Relaxed point defects in SnPRb (P63mc)

Each is one defect in a periodic cell, named by the atoms that it adds and removes. Nearby atoms may have rearranged, and its site needn't be the most stable one. Unless it was free, the lattice is the bulk crystal's, which may come from another functional.

One P vacancy (P17Rb18Sn18, charge -3), loosely relaxed in r2SCAN:
53
Lattice="12.1522 0 0 6.0761 10.5241 0 0 0 13.3224" pbc="T T T"
Sn 3.985 0.018 0.001
Sn 8.034 0.053 0.087
Sn 6.113 3.436 0.053
Sn 11.316 2.95 0.524
P 10.144 5.731 1.021
P 3.941 2.395 1.145
P 6.059 5.871 1.18
P 14.179 5.887 1.191
P 12.078 9.343 1.229
P 8.021 9.408 1.194
P 16.192 9.365 1.218
P 7.919 2.237 1.406
Rb 1.598 1.432 3.156
Rb 10.056 1.184 3.542
Rb 8.183 4.654 3.451
Rb 12.138 4.807 3.543
Rb 10.035 8.133 3.471
Rb 5.808 1.132 3.621
Rb 4.089 4.675 3.553
Rb 6.098 8.2 3.581
Rb 14.149 8.245 3.557
Sn 0.031 0.024 6.621
Sn 8.094 0.046 6.639
Sn 2.038 3.493 6.615
Sn 16.197 7.029 6.621
Sn 12.129 7.052 6.646
Sn 6.116 3.517 6.678
Sn 10.11 3.543 6.656
Sn 8.127 6.979 6.694
Sn 10.142 10.469 6.686
P 2.057 1.168 7.897
P 10.145 1.187 7.884
P 4.05 4.696 7.876
P 12.163 4.692 7.873
P 6.072 8.2 7.875
P 14.175 8.221 7.868
P 6.099 1.183 7.953
P 8.11 4.674 7.999
P 10.129 8.134 7.994
Rb 12.24 2.294 10.271
Rb 14.15 5.922 10.291
Rb 16.17 9.374 10.349
Rb 4.092 2.366 10.376
Rb 6.022 5.851 10.415
Rb 8.075 9.33 10.358
Rb 12.14 9.358 10.398
Rb 8.278 2.359 10.546
Rb 10.163 5.606 10.645
Sn 14.136 3.653 13.145
Sn 12.083 0.044 13.235
Sn 12.116 7.028 13.312
Sn 8.126 7.069 13.319
Sn 16.169 7.073 13.298

One P vacancy (P17Rb18Sn18, charge +1), relaxed in r2SCAN:
53
Lattice="12.1522 0 0 6.0761 10.5241 0 0 0 13.3224" pbc="T T T"
Sn 2.086 3.539 0
Sn 10.079 3.535 0.005
Sn 4.072 7.016 -0.001
Sn 6.075 10.432 0.011
P 8.142 2.349 1.247
P 10.11 5.83 1.226
P 8.082 9.345 1.25
P 12.15 9.357 1.22
P 4.008 2.338 1.267
P 6.063 5.843 1.26
P 14.16 5.814 1.25
P 16.222 9.386 1.274
Rb 6.09 1.172 3.645
Rb 10.137 8.188 3.638
Rb 14.181 8.186 3.644
Rb 2.022 1.153 3.676
Rb 10.136 1.182 3.709
Rb 4.06 4.686 3.682
Rb 8.093 4.698 3.672
Rb 12.14 4.679 3.656
Rb 6.085 8.167 3.681
Sn 4.06 0.003 6.642
Sn 8.113 0.004 6.644
Sn 6.089 3.507 6.638
Sn 14.168 3.512 6.648
Sn 8.118 7.026 6.643
Sn 12.159 7.018 6.647
Sn 16.205 7.026 6.641
Sn 0.009 0.009 6.652
Sn 10.141 3.521 6.654
P 2.031 1.176 7.881
P 6.087 1.168 7.873
P 10.138 1.183 7.883
P 4.053 4.678 7.863
P 8.11 4.685 7.878
P 12.157 4.684 7.898
P 6.085 8.193 7.875
P 10.141 8.195 7.882
P 14.178 8.194 7.877
Rb 16.182 9.348 10.249
Rb 4.062 2.318 10.252
Rb 8.086 2.324 10.266
Rb 12.16 2.33 10.321
Rb 6.063 5.837 10.255
Rb 10.121 5.855 10.278
Rb 14.184 5.857 10.269
Rb 8.117 9.343 10.261
Rb 12.153 9.35 10.305
Sn 4.029 0.003 13.312
Sn 8.12 0.005 13.314
Sn 6.058 3.532 13.318
Sn 8.061 7.004 13.312
Sn 12.145 7.001 13.307

One P vacancy (P17Rb18Sn18, charge -1, atomic moments summing to 0.9 μB), relaxed in r2SCAN:
53
Lattice="12.1522 0 0 6.0761 10.5241 0 0 0 13.3224" pbc="T T T"
Sn 14.165 10.513 0.026
Sn 12.107 0.217 0.165
Sn 10.314 3.335 0.203
P 4.064 2.336 1.231
P 6.063 5.844 1.197
P 10.095 5.821 1.164
P 14.175 5.846 1.216
P 12.125 9.328 1.227
P 8.069 9.351 1.186
P 8.092 2.309 1.268
P 16.183 9.359 1.258
Rb 1.952 1.196 3.505
Rb 12.137 4.627 3.505
Rb 6.067 1.144 3.62
Rb 10.158 1.18 3.599
Rb 4.067 4.685 3.609
Rb 8.107 4.682 3.58
Rb 6.09 8.183 3.59
Rb 10.102 8.163 3.571
Rb 14.169 8.175 3.608
Sn 0.016 0.008 6.642
Sn 8.121 0.01 6.644
Sn 6.094 3.511 6.635
Sn 10.138 3.529 6.647
Sn 14.163 3.512 6.636
Sn 12.147 7.024 6.643
Sn 16.211 7.033 6.637
Sn 10.124 10.519 6.646
Sn 8.109 7.021 6.653
P 2.031 1.178 7.893
P 6.089 1.174 7.884
P 10.145 1.187 7.887
P 4.05 4.681 7.86
P 8.107 4.683 7.901
P 12.154 4.694 7.902
P 6.081 8.197 7.896
P 10.125 8.187 7.915
P 14.183 8.198 7.887
Rb 4.067 2.332 10.309
Rb 12.174 2.351 10.347
Rb 6.039 5.825 10.322
Rb 14.183 5.856 10.318
Rb 12.149 9.347 10.334
Rb 16.219 9.389 10.349
Rb 8.141 2.335 10.362
Rb 10.107 5.787 10.401
Rb 8.056 9.377 10.374
Sn 2.086 3.528 13.297
Sn 6.101 3.48 13.308
Sn 8.086 7.03 13.283
Sn 12.134 6.989 13.305
Sn 16.191 7.051 13.31
Sn 10.106 10.52 13.316

One P vacancy (P17Rb18Sn18, charge -2, atomic moments summing to 0.5 μB), relaxed in r2SCAN:
53
Lattice="12.1522 0 0 6.0761 10.5241 0 0 0 13.3224" pbc="T T T"
Sn 12.091 0.093 0.026
Sn 10.09 10.52 0.002
Sn 14.159 10.514 0.027
Sn 10.615 3.185 0.444
P 10.08 5.827 1.094
P 4.063 2.364 1.184
P 14.155 5.824 1.216
P 6.08 5.865 1.192
P 12.12 9.34 1.231
P 16.192 9.319 1.217
P 8.039 9.408 1.214
P 8.127 2.274 1.282
Rb 1.777 1.343 3.333
Rb 8.167 4.659 3.516
Rb 10.071 8.183 3.53
Rb 10.158 1.133 3.575
Rb 6.023 1.157 3.601
Rb 4.076 4.686 3.583
Rb 12.097 4.751 3.552
Rb 6.1 8.184 3.592
Rb 14.167 8.183 3.571
Sn 0.031 0.019 6.636
Sn 8.106 0.014 6.646
Sn 14.165 3.516 6.628
Sn 12.138 7.041 6.648
Sn 16.195 7.03 6.629
Sn 10.124 10.518 6.645
Sn 6.103 3.516 6.655
Sn 10.121 3.527 6.651
Sn 8.12 6.997 6.658
P 2.042 1.189 7.896
P 6.088 1.179 7.912
P 10.145 1.176 7.881
P 4.046 4.688 7.871
P 8.11 4.679 7.944
P 12.145 4.696 7.895
P 6.078 8.196 7.868
P 10.12 8.177 7.934
P 14.178 8.2 7.892
Rb 12.174 2.316 10.34
Rb 4.071 2.351 10.347
Rb 6.043 5.861 10.341
Rb 14.155 5.851 10.33
Rb 8.065 9.368 10.341
Rb 16.211 9.364 10.35
Rb 8.214 2.328 10.43
Rb 12.142 9.346 10.353
Rb 10.101 5.727 10.528
Sn 6.169 3.487 13.32
Sn 14.158 3.522 13.299
Sn 12.116 6.998 13.318
Sn 16.182 7.025 13.302
Sn 8.08 7.119 13.279

One Sn vacancy (P18Rb18Sn17, charge -2), relaxed in r2SCAN:
53
Lattice="12.1522 0 0 6.0761 10.5241 0 0 0 13.3224" pbc="T T T"
Sn 10.176 3.518 0.002
Sn 12.144 7.005 0.049
Sn 16.151 7.045 0.004
P 12.16 2.296 1.049
P 8.066 9.392 0.988
P 16.165 9.342 1.099
P 4.052 2.337 1.183
P 8.1 2.33 1.196
P 14.175 5.821 1.248
P 6.074 5.861 1.195
P 10.117 5.837 1.255
P 12.136 9.358 1.253
Rb 1.991 1.136 3.422
Rb 10.198 1.13 3.427
Rb 6.094 8.283 3.404
Rb 12.154 4.6 3.537
Rb 10.04 8.226 3.512
Rb 6.092 1.169 3.603
Rb 4.068 4.683 3.6
Rb 8.105 4.679 3.605
Rb 14.205 8.191 3.557
Sn 0.007 0.013 6.688
Sn 4.031 0.016 6.672
Sn 8.133 0.016 6.672
Sn 2.025 3.493 6.672
Sn 6.081 3.516 6.658
Sn 10.139 3.489 6.678
Sn 4.078 7.049 6.67
Sn 8.083 7.049 6.673
Sn 12.15 7.023 6.679
P 6.081 1.181 7.909
P 4.057 4.691 7.906
P 8.103 4.689 7.908
P 12.157 4.663 7.94
P 10.109 8.207 7.937
P 14.2 8.205 7.932
P 2.022 1.175 7.968
P 10.14 1.172 7.971
P 6.08 8.214 7.971
Rb 14.17 5.842 10.35
Rb 12.153 9.345 10.343
Rb 8.083 2.346 10.383
Rb 4.063 2.352 10.379
Rb 6.071 5.836 10.376
Rb 10.124 5.839 10.352
Rb 12.149 2.268 10.494
Rb 8.05 9.383 10.491
Rb 16.239 9.384 10.49
Sn 6.08 3.518 13.307
Sn 14.126 3.518 13.307
Sn 8.144 7.041 13.306
Sn 10.135 10.477 13.296
Sn 14.168 10.467 13.317

One interstitial P atom (P19Rb18Sn18, charge +1), relaxed in r2SCAN:
55
Lattice="12.1522 0 0 6.0761 10.5241 0 0 0 13.3224" pbc="T T T"
P 1.805 2.054 0.012
Sn 10.164 3.473 0.017
Sn 8.144 6.913 0.003
Sn 12.184 6.997 0.003
Sn 16.191 7.251 0.083
Sn 5.962 10.3 0.061
Sn 14.184 10.505 0.075
P 3.74 2.204 1.167
P 6.056 5.823 1.214
P 12.157 2.102 1.272
P 8.101 2.348 1.299
P 10.186 5.786 1.269
P 14.233 5.969 1.324
P 8.088 9.229 1.259
P 12.165 9.315 1.299
P 16.129 9.403 1.482
Rb 6.008 1.185 3.648
Rb 4.045 4.63 3.693
Rb 12.194 4.606 3.658
Rb 8.103 4.72 3.678
Rb 6.07 8.122 3.704
Rb 10.128 8.125 3.679
Rb 1.985 1.013 3.787
Rb 10.11 1.234 3.797
Rb 14.126 8.2 3.82
Sn 8.083 0.07 6.647
Sn 6.067 3.511 6.667
Sn 10.096 3.55 6.684
Sn 14.154 3.48 6.663
Sn 4.061 6.984 6.654
Sn 8.086 7.017 6.698
Sn 12.098 6.992 6.663
Sn 10.136 10.497 6.68
Sn 18.203 10.486 6.688
P 14.159 8.226 7.794
P 2.012 1.138 7.893
P 6.069 1.177 7.911
P 10.123 1.2 7.897
P 4.024 4.65 7.898
P 8.064 4.687 7.944
P 12.138 4.663 7.916
P 6.05 8.161 7.936
P 10.112 8.18 7.943
Rb 14.124 6.009 10.091
Rb 16.143 9.377 10.227
Rb 4.034 2.222 10.269
Rb 8.117 2.308 10.3
Rb 12.189 2.322 10.331
Rb 10.108 5.821 10.316
Rb 8.038 9.33 10.342
Rb 12.182 9.339 10.282
Rb 5.942 5.832 10.366
Sn 2.954 4.308 12.954
Sn 6.153 3.538 13.275
Sn 10.126 10.312 13.297

One interstitial P atom (P19Rb18Sn18, charge +3), relaxed in r2SCAN:
55
Lattice="12.1522 0 0 6.0761 10.5241 0 0 0 13.3224" pbc="T T T"
P 4.039 2.327 1.106
P 8.118 2.335 1.138
P 12.122 2.333 1.144
P 6.096 5.849 1.131
P 14.152 5.856 1.138
P 8.09 9.311 1.142
P 12.152 9.311 1.151
P 16.197 9.341 1.174
P 10.127 5.832 1.328
Rb 1.945 1.105 3.386
Rb 6.163 1.116 3.385
Rb 4.064 4.786 3.372
Rb 10.132 1.132 3.515
Rb 6.057 8.187 3.512
Rb 14.212 8.193 3.525
Rb 8.044 4.632 3.597
Rb 12.243 4.632 3.594
Rb 10.135 8.254 3.59
P 4.053 2.362 5.541
Sn 10.146 3.381 6.472
Sn 8.003 7.098 6.473
Sn 12.261 7.082 6.479
Sn 8.112 0.002 6.649
Sn 18.223 10.519 6.639
Sn 4.055 7.025 6.654
Sn 4.059 0.243 7.129
Sn 2.233 3.407 7.145
Sn 5.894 3.416 7.132
P 8.096 4.676 7.631
P 12.185 4.666 7.649
P 10.131 8.227 7.641
P 10.132 1.174 7.868
P 6.078 8.188 7.873
P 14.176 8.188 7.884
P 1.909 1.105 8.187
P 6.208 1.109 8.198
P 4.06 4.832 8.219
Rb 10.13 5.839 10.125
Rb 16.202 9.346 10.275
Rb 8.21 2.384 10.428
Rb 12.036 2.385 10.422
Rb 6.198 5.905 10.428
Rb 14.062 5.906 10.427
Rb 8.088 9.229 10.42
Rb 12.145 9.229 10.414
Rb 4.041 2.328 10.579
Sn 6.093 3.508 13.265
Sn 14.138 3.515 13.264
Sn 10.118 3.589 13.313
Sn 8.182 6.955 13.306
Sn 12.068 6.963 13.304
Sn 16.198 7.028 13.251
Sn 10.123 10.474 13.27
Sn 14.186 10.494 13.257
Sn 18.205 10.5 13.257

One interstitial P atom (P19Rb18Sn18, charge -1), loosely relaxed in r2SCAN:
55
Lattice="12.1522 0 0 6.0761 10.5241 0 0 0 13.3224" pbc="T T T"
Sn 3.92 0.215 0.025
Sn 12.183 7.033 0.039
Sn 8.126 7.052 0.008
Sn 6.31 3.425 0.107
Sn 16.149 7.141 0.107
Sn 18.02 10.332 0.054
Sn 14.206 10.518 0.157
P 12.145 2.211 0.988
P 10.143 5.827 1.213
P 6.107 5.871 1.21
P 8.046 9.385 1.239
P 14.196 5.892 1.342
P 12.117 9.375 1.259
P 8.273 2.326 1.421
P 4.365 2.375 1.473
P 16.11 9.317 1.522
Rb 2.062 1.234 3.555
Rb 12.104 4.583 3.556
Rb 8.076 4.73 3.645
Rb 10.081 8.19 3.58
Rb 4.102 4.768 3.715
Rb 6.109 8.148 3.674
Rb 14.044 8.13 3.743
Rb 6.214 1.097 3.761
Rb 10.251 1.165 3.753
Sn 14.091 3.524 6.632
Sn 6.016 3.511 6.698
Sn 10.002 3.527 6.656
Sn 8.038 7.013 6.739
Sn 12.016 7.032 6.679
Sn 16.136 7.032 6.722
Sn 14.062 10.44 6.658
Sn 10.041 10.499 6.651
Sn 18.185 10.452 6.659
P 10.01 1.114 7.794
P 5.988 1.144 7.902
P 1.937 1.178 7.863
P 3.964 4.673 7.912
P 12.046 4.686 7.872
P 8.018 4.673 7.985
P 14.059 8.143 7.955
P 6.015 8.168 7.996
P 10.035 8.217 7.988
Rb 11.818 2.3 10.062
Rb 3.903 2.286 10.255
Rb 8.029 2.254 10.297
Rb 16.07 9.329 10.297
Rb 14.028 5.741 10.361
Rb 10.056 5.858 10.383
Rb 5.901 5.771 10.522
Rb 12.072 9.386 10.464
Rb 7.981 9.511 10.466
P 1.421 2.268 12.667
Sn 3.1 4.015 13.22
Sn 10.098 3.456 13.287

One interstitial P atom (P19Rb18Sn18, charge -3), relaxed in r2SCAN:
55
Lattice="12.1522 0 0 6.0761 10.5241 0 0 0 13.3224" pbc="T T T"
P 4.036 2.326 1.111
P 8.11 2.35 1.183
P 12.119 2.353 1.189
P 6.09 5.845 1.18
P 10.121 5.847 1.242
P 14.152 5.852 1.177
P 8.092 9.327 1.191
P 12.148 9.325 1.184
P 16.196 9.354 1.335
Rb 1.824 1.069 3.516
Rb 6.259 1.072 3.51
Rb 4.05 4.852 3.477
Rb 8.093 4.674 3.715
Rb 12.167 4.677 3.714
Rb 10.127 8.209 3.724
Rb 10.124 1.26 3.781
Rb 6.144 8.138 3.766
Rb 14.111 8.14 3.77
P 4.043 2.321 5.136
Sn 4.092 0.069 6.523
Sn 2.132 3.496 6.499
Sn 6.007 3.456 6.516
Sn 0.046 0.018 6.666
Sn 8.08 0.017 6.664
Sn 4.064 6.971 6.659
Sn 10.129 3.64 6.831
Sn 8.206 6.951 6.825
Sn 12.059 6.951 6.819
P 2.029 1.159 7.883
P 6.114 1.163 7.91
P 10.139 1.168 7.867
P 4.079 4.693 7.901
P 6.08 8.191 7.874
P 14.183 8.176 7.87
P 8.146 4.707 8.124
P 12.127 4.691 8.112
P 10.126 8.15 8.1
Rb 4.049 2.318 10.199
Rb 16.196 9.347 10.201
Rb 8.144 2.312 10.271
Rb 12.124 2.293 10.257
Rb 6.067 5.879 10.278
Rb 14.196 5.861 10.264
Rb 8.061 9.336 10.263
Rb 12.186 9.328 10.262
Rb 10.128 5.858 10.402
Sn 6.079 3.502 13.23
Sn 14.149 3.505 13.229
Sn 10.118 10.494 13.235
Sn 10.119 3.52 13.267
Sn 8.111 7.005 13.278
Sn 12.133 7.002 13.269
Sn 16.196 7.062 13.315
Sn 14.213 10.495 13.315
Sn 18.183 10.5 13.319

One interstitial P atom (P19Rb18Sn18, charge -2, atomic moments summing to 0.5 μB), relaxed in r2SCAN:
55
Lattice="12.1522 0 0 6.0761 10.5241 0 0 0 13.3224" pbc="T T T"
Sn 18.192 10.504 0.004
P 4.055 2.343 1.109
P 14.122 5.865 1.134
P 12.139 9.301 1.15
P 8.12 2.34 1.183
P 12.139 2.339 1.219
P 6.096 5.858 1.17
P 8.094 9.346 1.218
P 10.089 5.824 1.27
P 16.191 9.345 1.31
Rb 6.252 1.011 3.447
Rb 3.998 4.927 3.406
Rb 1.988 1.149 3.55
Rb 10.145 1.219 3.731
Rb 12.173 4.676 3.692
Rb 14.113 8.149 3.74
Rb 6.132 8.167 3.724
Rb 10.132 8.185 3.688
Rb 7.982 4.608 3.764
P 4.231 2.476 5.191
Sn 4.114 0.07 6.545
Sn 2.141 3.52 6.549
Sn 0.05 0.017 6.638
Sn 8.075 0.015 6.674
Sn 10.165 3.578 6.743
Sn 4.059 6.967 6.675
Sn 8.182 7.005 6.743
Sn 5.977 3.444 6.763
Sn 12.058 6.955 6.775
P 2.051 1.17 7.853
P 10.148 1.163 7.858
P 6.085 8.197 7.865
P 14.166 8.171 7.869
P 6.111 1.098 8.008
P 4.025 4.736 8.025
P 8.155 4.699 7.983
P 12.105 4.676 8.058
P 10.108 8.142 8.05
Rb 12.148 2.284 10.248
Rb 16.191 9.337 10.202
Rb 4.034 2.31 10.271
Rb 8.163 2.318 10.275
Rb 6.11 5.891 10.289
Rb 14.109 5.879 10.32
Rb 12.157 9.262 10.313
Rb 8.067 9.352 10.259
Rb 10.076 5.821 10.372
Sn 6.103 3.513 13.233
Sn 14.146 3.495 13.238
Sn 10.105 10.503 13.245
Sn 10.137 3.509 13.289
Sn 8.119 7.025 13.291
Sn 12.07 6.975 13.26
Sn 16.195 7.06 13.295
Sn 14.208 10.492 13.302

One interstitial Rb atom (P18Rb19Sn18, charge +1), relaxed in r2SCAN:
55
Lattice="12.1522 0 0 6.0761 10.5241 0 0 0 13.3224" pbc="T T T"
P 8.119 2.339 1.125
P 12.118 2.345 1.136
P 10.112 5.831 1.13
P 6.087 5.853 1.139
P 14.139 5.867 1.142
P 8.092 9.314 1.136
P 12.154 9.302 1.131
P 16.198 9.349 1.284
P 4.046 2.336 1.407
Rb 1.64 0.944 3.417
Rb 6.466 0.936 3.407
Rb 4.045 5.124 3.437
Rb 8.126 4.681 3.545
Rb 12.126 4.693 3.543
Rb 10.135 8.138 3.54
Rb 10.13 1.238 3.639
Rb 6.142 8.15 3.641
Rb 14.128 8.158 3.656
Rb 4.052 2.321 4.906
Sn 8.134 0.003 6.62
Sn 12.145 0 6.616
Sn 16.218 7.064 6.62
Sn 6.271 3.635 6.725
Sn 10.131 3.552 6.694
Sn 13.992 3.662 6.728
Sn 8.139 7.001 6.695
Sn 12.126 7.003 6.695
Sn 10.157 10.271 6.73
P 2.045 1.182 7.788
P 6.093 1.174 7.818
P 4.061 4.712 7.823
P 10.141 1.184 7.876
P 6.095 8.202 7.879
P 14.176 8.195 7.871
P 8.177 4.724 8.032
P 12.081 4.723 8.037
P 10.129 8.095 8.047
Rb 4.051 2.339 10.192
Rb 16.2 9.349 10.231
Rb 8.08 2.288 10.307
Rb 12.188 2.282 10.299
Rb 14.214 5.847 10.311
Rb 6.031 5.851 10.311
Rb 8.079 9.4 10.308
Rb 12.168 9.385 10.314
Rb 10.125 5.829 10.43
Sn 10.123 3.499 13.211
Sn 8.093 7.004 13.222
Sn 12.133 6.995 13.216
Sn 4.043 0.069 13.317
Sn 2.081 3.465 13.318
Sn 6.01 3.468 13.307
Sn 16.19 7.064 13.277
Sn 14.218 10.479 13.271
Sn 18.179 10.491 13.273

One interstitial Sn atom (P18Rb18Sn19, charge +4), relaxed in r2SCAN:
55
Lattice="12.1522 0 0 6.0761 10.5241 0 0 0 13.3224" pbc="T T T"
Sn 2.082 3.47 0.003
Sn 10.057 3.5 0.008
Sn 4.073 6.935 0.01
Sn 8.085 6.924 0.018
P 7.961 9.406 1.033
P 16.296 9.392 1.043
P 12.149 2.191 1.105
P 4.076 2.334 1.246
P 6.074 5.771 1.208
P 14.174 5.827 1.227
P 12.145 9.359 1.199
P 8.081 2.346 1.268
P 10.129 5.835 1.279
Sn 6.054 10.467 2.539
Rb 14.24 8.242 3.607
Rb 10.072 8.251 3.604
Rb 6.087 1.132 3.657
Rb 12.166 4.641 3.667
Rb 4.026 4.68 3.651
Rb 8.127 4.684 3.67
Rb 2.457 1.455 4.011
Rb 9.7 1.472 4.041
Rb 6.08 7.593 4.022
Sn 12.157 7.082 6.625
Sn 6.068 3.527 6.683
Sn 14.192 3.622 6.74
Sn 8.233 7.006 6.679
Sn 16.106 7 6.703
Sn 6.1 10.507 6.674
Sn 10.223 10.453 6.688
Sn 14.1 10.464 6.714
Sn 10.126 3.643 6.757
P 10.138 1.185 7.745
P 2.05 1.18 7.771
P 6.094 8.165 7.789
P 6.079 1.193 7.934
P 8.08 4.71 7.943
P 12.165 4.775 7.894
P 4.067 4.701 7.962
P 10.19 8.176 7.962
P 14.131 8.173 7.957
Rb 8.147 2.315 10.249
Rb 12.152 2.419 10.155
Rb 8.146 9.316 10.182
Rb 16.158 9.319 10.173
Rb 4.015 2.305 10.266
Rb 10.127 5.844 10.34
Rb 6.076 5.871 10.316
Rb 14.161 5.844 10.367
Rb 12.148 9.363 10.366
Sn 12.125 0.019 12.874
Sn 4.059 0.055 13.312
Sn 8.065 0.072 13.307
Sn 6.084 3.451 13.29
Sn 12.137 6.999 13.318

One interstitial Sn atom (P18Rb18Sn19, charge +2), loosely relaxed in r2SCAN:
55
Lattice="12.1522 0 0 6.0761 10.5241 0 0 0 13.3224" pbc="T T T"
Sn 14.145 3.978 0.079
Sn 16.183 7.028 0.061
Sn 12.195 7.05 0.073
Sn 10.526 10.247 0.08
Sn 17.808 10.277 0.075
Sn 14.173 10.516 0.06
P 3.974 2.289 1.164
P 12.171 2.287 1.154
P 8.085 2.365 1.24
P 6.078 5.833 1.242
P 8.073 9.394 1.158
P 10.144 5.861 1.253
P 14.203 6.04 1.498
P 15.979 9.241 1.49
P 12.351 9.29 1.505
Rb 2.013 1.168 3.737
Rb 6.079 1.242 3.724
Rb 10.117 1.217 3.71
Rb 4.11 4.641 3.716
Rb 12.123 4.644 3.712
Rb 8.123 4.699 3.685
Rb 6.11 8.167 3.706
Rb 10.089 8.185 3.714
Rb 14.171 8.177 4.051
Sn 4.117 6.981 6.648
Sn 4.062 0.004 6.659
Sn 8.108 0.069 6.655
Sn 2.035 3.518 6.661
Sn 6.101 3.526 6.671
Sn 10.13 3.515 6.671
Sn 8.111 7.015 6.664
Sn 12.099 6.983 6.652
Sn 18.225 10.521 6.657
P 14.184 8.185 7.776
P 2.028 1.172 7.88
P 6.083 1.184 7.891
P 10.134 1.18 7.899
P 4.065 4.678 7.897
P 8.117 4.689 7.914
P 12.158 4.674 7.899
P 6.09 8.184 7.893
P 10.126 8.193 7.895
Rb 4.095 2.352 10.204
Rb 12.097 2.362 10.22
Rb 14.184 5.907 10.175
Rb 8.093 9.28 10.214
Rb 12.218 9.316 10.165
Rb 16.141 9.304 10.163
Rb 8.1 2.319 10.277
Rb 6.065 5.843 10.278
Rb 10.156 5.857 10.274
Sn 2.025 1.156 12.87
Sn 6.074 3.512 13.268
Sn 10.086 3.542 13.268
Sn 8.106 6.964 13.269

One interstitial Sn atom (P18Rb18Sn19, charge +3, atomic moments summing to 0.5 μB), relaxed in r2SCAN:
55
Lattice="12.1522 0 0 6.0761 10.5241 0 0 0 13.3224" pbc="T T T"
Sn 10.052 3.503 0.001
P 7.979 9.399 0.997
P 16.281 9.386 1.008
P 12.15 2.2 1.089
P 6.073 5.794 1.245
P 14.176 5.83 1.23
P 12.146 9.359 1.213
P 4.073 2.339 1.264
P 8.083 2.343 1.274
P 10.126 5.839 1.269
Sn 6.057 10.45 2.496
Rb 10.061 8.248 3.603
Rb 14.252 8.239 3.603
Rb 6.083 1.133 3.669
Rb 12.163 4.639 3.652
Rb 4.022 4.687 3.66
Rb 8.13 4.687 3.669
Rb 2.424 1.432 4.024
Rb 9.732 1.451 4.048
Rb 6.083 7.623 4.058
Sn 12.159 7.064 6.627
Sn 6.074 3.528 6.686
Sn 10.136 3.63 6.738
Sn 14.18 3.615 6.729
Sn 8.218 6.999 6.708
Sn 16.11 6.997 6.716
Sn 6.096 10.52 6.663
Sn 10.209 10.467 6.701
Sn 14.115 10.47 6.711
P 2.051 1.187 7.81
P 10.131 1.187 7.792
P 6.086 8.172 7.817
P 6.084 1.19 7.935
P 12.161 4.77 7.917
P 4.062 4.693 7.961
P 8.092 4.697 7.953
P 10.192 8.175 7.958
P 14.128 8.172 7.956
Rb 12.154 2.419 10.159
Rb 8.151 9.316 10.181
Rb 16.149 9.316 10.174
Rb 4.033 2.315 10.265
Rb 8.132 2.323 10.259
Rb 10.128 5.843 10.337
Rb 6.076 5.863 10.294
Rb 12.149 9.361 10.349
Rb 14.168 5.842 10.351
Sn 12.126 0.023 12.849
Sn 4.076 0.068 13.3
Sn 8.047 0.077 13.295
Sn 2.093 3.479 13.316
Sn 6.079 3.477 13.309
Sn 4.081 6.916 13.302
Sn 8.074 6.911 13.311
Sn 12.142 7.003 13.312

One interstitial Sn atom (P18Rb18Sn19, charge +1, atomic moments summing to 0.5 μB), loosely relaxed in r2SCAN:
55
Lattice="12.1522 0 0 6.0761 10.5241 0 0 0 13.3224" pbc="T T T"
Sn 14.103 3.998 0.123
Sn 12.214 7.062 0.089
Sn 16.204 7.058 0.068
Sn 10.514 10.185 0.115
Sn 14.208 10.507 0.062
P 12.206 2.294 1.129
P 8.099 9.411 1.125
P 3.964 2.283 1.151
P 8.106 2.36 1.226
P 6.085 5.844 1.235
P 10.153 5.863 1.217
P 14.217 6.082 1.522
P 15.967 9.238 1.508
P 12.381 9.292 1.522
Rb 2.022 1.164 3.692
Rb 6.078 1.248 3.684
Rb 10.14 1.223 3.666
Rb 4.108 4.635 3.68
Rb 12.128 4.648 3.67
Rb 8.134 4.702 3.651
Rb 6.121 8.182 3.657
Rb 10.093 8.182 3.665
Rb 14.171 8.186 4.065
Sn 0.003 0.003 6.652
Sn 4.062 0.007 6.66
Sn 8.102 0.082 6.655
Sn 2.033 3.515 6.661
Sn 6.101 3.528 6.678
Sn 10.13 3.524 6.668
Sn 4.119 6.972 6.65
Sn 8.117 7.014 6.663
Sn 12.089 6.979 6.655
P 14.179 8.187 7.775
P 2.029 1.173 7.892
P 6.079 1.188 7.91
P 10.136 1.188 7.896
P 4.062 4.674 7.913
P 8.118 4.692 7.928
P 12.157 4.674 7.912
P 6.094 8.184 7.889
P 10.123 8.196 7.908
Rb 14.184 5.91 10.216
Rb 8.081 9.28 10.248
Rb 12.218 9.319 10.204
Rb 16.132 9.302 10.153
Rb 4.081 2.346 10.269
Rb 8.107 2.31 10.315
Rb 12.093 2.356 10.255
Rb 6.056 5.856 10.312
Rb 10.161 5.866 10.319
Sn 1.975 1.128 12.885
Sn 6.065 3.503 13.277
Sn 10.121 3.508 13.263
Sn 8.092 6.999 13.265
Sn 17.698 10.189 13.272

P in place of one Rb atom (P19Rb17Sn18, charge +2), loosely relaxed in r2SCAN:
54
Lattice="12.1522 0 0 6.0761 10.5241 0 0 0 13.3224" pbc="T T T"
Sn 12.149 0.029 0.041
Sn 6.053 3.431 -0.001
Sn 12.142 6.98 0.045
Sn 10.099 10.495 0.036
Sn 14.188 10.489 0.041
Sn 10.189 3.444 0.066
Sn 14.118 3.442 0.061
P 6.057 5.82 1.118
P 8.098 2.315 1.237
P 10.108 5.819 1.244
P 12.142 9.332 1.238
P 4.034 2.305 1.264
P 14.169 5.813 1.252
P 8.089 9.329 1.277
P 16.206 9.334 1.273
P 12.153 2.301 1.379
Rb 6.088 1.15 3.582
Rb 4.132 4.699 3.557
Rb 8.023 4.705 3.553
Rb 6.082 8.083 3.567
Rb 10.148 8.167 3.592
Rb 14.184 8.164 3.585
Rb 2.086 1.108 3.681
Rb 10.064 1.122 3.668
Rb 12.142 4.73 3.655
Sn 2.154 3.615 6.544
Sn 9.961 3.599 6.575
Sn 6.049 10.338 6.569
Sn 6.076 3.457 6.718
Sn 8.172 7.031 6.704
Sn 16.162 7.025 6.7
Sn 12.184 7.404 6.707
Sn 10.5 10.342 6.719
Sn 13.864 10.336 6.716
P 1.775 1.314 7.796
P 10.348 1.297 7.839
P 12.145 4.428 7.826
P 4.048 4.674 7.933
P 6.088 8.151 7.924
P 8.079 4.691 7.958
P 6.099 1.204 8.132
P 10.132 8.176 8.118
P 14.219 8.169 8.12
P 12.153 2.346 8.582
Rb 3.829 2.286 10.39
Rb 8.3 2.31 10.42
Rb 10.225 5.668 10.407
Rb 14.048 5.659 10.402
Rb 6.048 5.822 10.409
Rb 8.014 9.527 10.381
Rb 16.285 9.52 10.391
Rb 12.158 9.343 10.507
Sn 8.121 7.029 13.311
Sn 16.146 7.03 13.314
